Relaxed crystal structures

Rb2BiTaO6 (Fm-3m), relaxed in r2SCAN:
{"group": "Fm-3m", "cell": {"a": 8.233}, "sites": [["Rb", "8c", 0.25, 0.25, 0.25], ["Ta", "4a", 0, 0, 0], ["Bi", "4b", 0.5, 0.5, 0.5], ["O", "24e", 0.2423, 0, 0]]}

Rb3La2Ta3O12 (R-3m), relaxed in r2SCAN:
{"group": "R-3m", "cell": {"a": 11.614, "c": 7.458}, "sites": [["La", "3a", 0, 0, 0], ["La", "3b", 0, 0, 0.5], ["Rb", "9d", 0.5, 0, 0.5], ["Ta", "9e", 0.5, 0, 0], ["O", "18h", 0.0831, -0.0831, 0.2143], ["O", "18g", 0.2492, 0, 0.5]]}

Rb3La2Ta3O12 (R3m), relaxed in r2SCAN:
{"group": "R3m", "cell": {"a": 11.745, "c": 7.543}, "sites": [["Rb", "9b", 0.1665, 0.8335, 0], ["La", "3a", 0, 0, 0.17], ["La", "3a", 0, 0, 0.6359], ["Ta", "9b", 0.1723, 0.8277, 0.4895], ["O", "9b", 0.0815, 0.9185, 0.4051], ["O", "9b", 0.2393, 0.7607, 0.666], ["O", "18c", 0.0906, 0.417, 0.351]]}

Rb3La2Ta3O12 (P1), relaxed in r2SCAN:
{"group": "P1", "cell": {"a": 7.233, "b": 7.248, "c": 7.3, "alpha": 106.54, "beta": 109.43, "gamma": 110.5}, "sites": [["La", "1a", 0, 0, 0], ["La", "1a", 0.4796, 0.5403, 0.5433], ["Rb", "1a", 0.4921, -0.0165, -0.0036], ["Rb", "1a", 0.0014, 0.4966, -0.0017], ["Rb", "1a", -0.0132, -0.019, 0.4892], ["Ta", "1a", -0.0205, 0.4713, 0.5012], ["Ta", "1a", 0.4822, 0.0063, 0.5104], ["Ta", "1a", 0.5098, 0.4949, 0.0278], ["O", "1a", 0.0576, 0.3052, 0.2931], ["O", "1a", 0.2791, -0.0249, 0.2449], ["O", "1a", 0.2564, 0.2299, -0.0605], ["O", "1a", -0.0739, -0.3218, -0.3255], ["O", "1a", -0.301, -0.0538, -0.3101], ["O", "1a", -0.3164, -0.3093, -0.0582], ["O", "1a", 0.4952, 0.2454, 0.7068], ["O", "1a", 0.7373, 0.4663, 0.2189], ["O", "1a", 0.2541, 0.7551, 0.5037], ["O", "1a", -0.5131, -0.3137, -0.7602], ["O", "1a", -0.7669, -0.4994, -0.2703], ["O", "1a", -0.253, -0.78, -0.523]]}

Rb3Ac2Ta3O12 (R3m), relaxed in r2SCAN:
{"group": "R3m", "cell": {"a": 11.871, "c": 7.678}, "sites": [["Rb", "9b", 0.1666, 0.8334, 0], ["Ac", "3a", 0, 0, 0.1776], ["Ac", "3a", 0, 0, 0.6554], ["Ta", "9b", 0.1723, 0.8277, 0.4898], ["O", "9b", 0.0826, 0.9174, 0.4129], ["O", "9b", 0.2385, 0.7615, 0.664], ["O", "18c", 0.0906, 0.4154, 0.3554]]}

Rb3Ac2Ta3O12 (R3), relaxed in r2SCAN:
{"group": "R3", "cell": {"a": 5.921, "c": 30.258}, "sites": [["Ac", "3a", 0, 0, 0], ["Ac", "3a", "1/3", "2/3", 0.0622], ["Ta", "3a", "2/3", "1/3", 0.0907], ["Ta", "3a", "1/3", "2/3", 0.1745], ["Ta", "3a", 0, 0, 0.2491], ["Rb", "3a", 0, 0, 0.1301], ["Rb", "3a", "2/3", "1/3", 0.2077], ["Rb", "3a", "1/3", "2/3", 0.2911], ["O", "9b", 0.3703, 0.2603, 0.0512], ["O", "9b", 0.0095, 0.4867, 0.1258], ["O", "9b", 0.6565, 0.8339, 0.2048], ["O", "9b", 0.3075, 0.1462, 0.282]]}

K3La2Ta3O12 (P1), relaxed in r2SCAN:
{"group": "P1", "cell": {"a": 7.164, "b": 7.181, "c": 7.216, "alpha": 107.15, "beta": 109.32, "gamma": 110.05}, "sites": [["La", "1a", 0, 0, 0], ["La", "1a", 0.4818, 0.5416, 0.5447], ["K", "1a", 0.4876, -0.0187, -0.0069], ["K", "1a", -0.0003, 0.4978, 0.0011], ["K", "1a", -0.0224, -0.0245, 0.4926], ["Ta", "1a", -0.0254, 0.4675, 0.4989], ["Ta", "1a", 0.475, 0.0016, 0.5045], ["Ta", "1a", 0.5031, 0.4902, 0.022], ["O", "1a", 0.0645, 0.3114, 0.2939], ["O", "1a", 0.2742, -0.0453, 0.2261], ["O", "1a", 0.2534, 0.216, -0.0745], ["O", "1a", -0.0928, -0.3292, -0.3333], ["O", "1a", -0.3014, -0.0451, -0.3049], ["O", "1a", -0.3186, -0.2984, -0.049], ["O", "1a", 0.4908, 0.2543, 0.6959], ["O", "1a", 0.7352, 0.4588, 0.2088], ["O", "1a", 0.2476, 0.7632, 0.5104], ["O", "1a", -0.5208, -0.323, -0.7547], ["O", "1a", -0.772, -0.4962, -0.2622], ["O", "1a", -0.2569, -0.7911, -0.535]]}

Rb3Y2Ta3O12 (Cm), relaxed in r2SCAN:
{"group": "Cm", "cell": {"a": 8.633, "b": 11.369, "c": 7.089, "beta": 125.93}, "sites": [["Rb", "2a", 0, 0, 0], ["Rb", "4b", 0.2452, 0.2507, 0.4989], ["Y", "2a", 0.0158, 0, 0.511], ["Y", "2a", 0.576, 0, 0.9933], ["Ta", "2a", 0.5, 0, 0.4958], ["Ta", "4b", 0.2688, 0.2393, 0.0038], ["O", "2a", 0.3057, 0, 0.5822], ["O", "2a", 0.6778, 0, 0.4192], ["O", "4b", 0.0906, 0.1392, 0.7603], ["O", "4b", 0.1335, 0.3806, 0.7546], ["O", "4b", 0.3403, 0.3768, 0.2075], ["O", "4b", 0.3458, 0.1268, 0.2513], ["O", "4b", 0.4781, 0.213, 0.9977]]}

Sr2YTaO6 (P21/c), relaxed in PBEsol:
{"group": "P2_1/n", "cell": {"a": 5.772, "b": 5.863, "c": 8.201, "beta": 90.22}, "sites": [["Sr", "4e", 0.5094, 0.5387, 0.2506], ["Y", "2c", 0, 0.5, 0], ["Ta", "2b", 0.5, 0, 0], ["O", "4e", 0.2251, 0.197, -0.0427], ["O", "4e", 0.3058, 0.7247, -0.0471], ["O", "4e", 0.4158, -0.026, 0.2349]]}
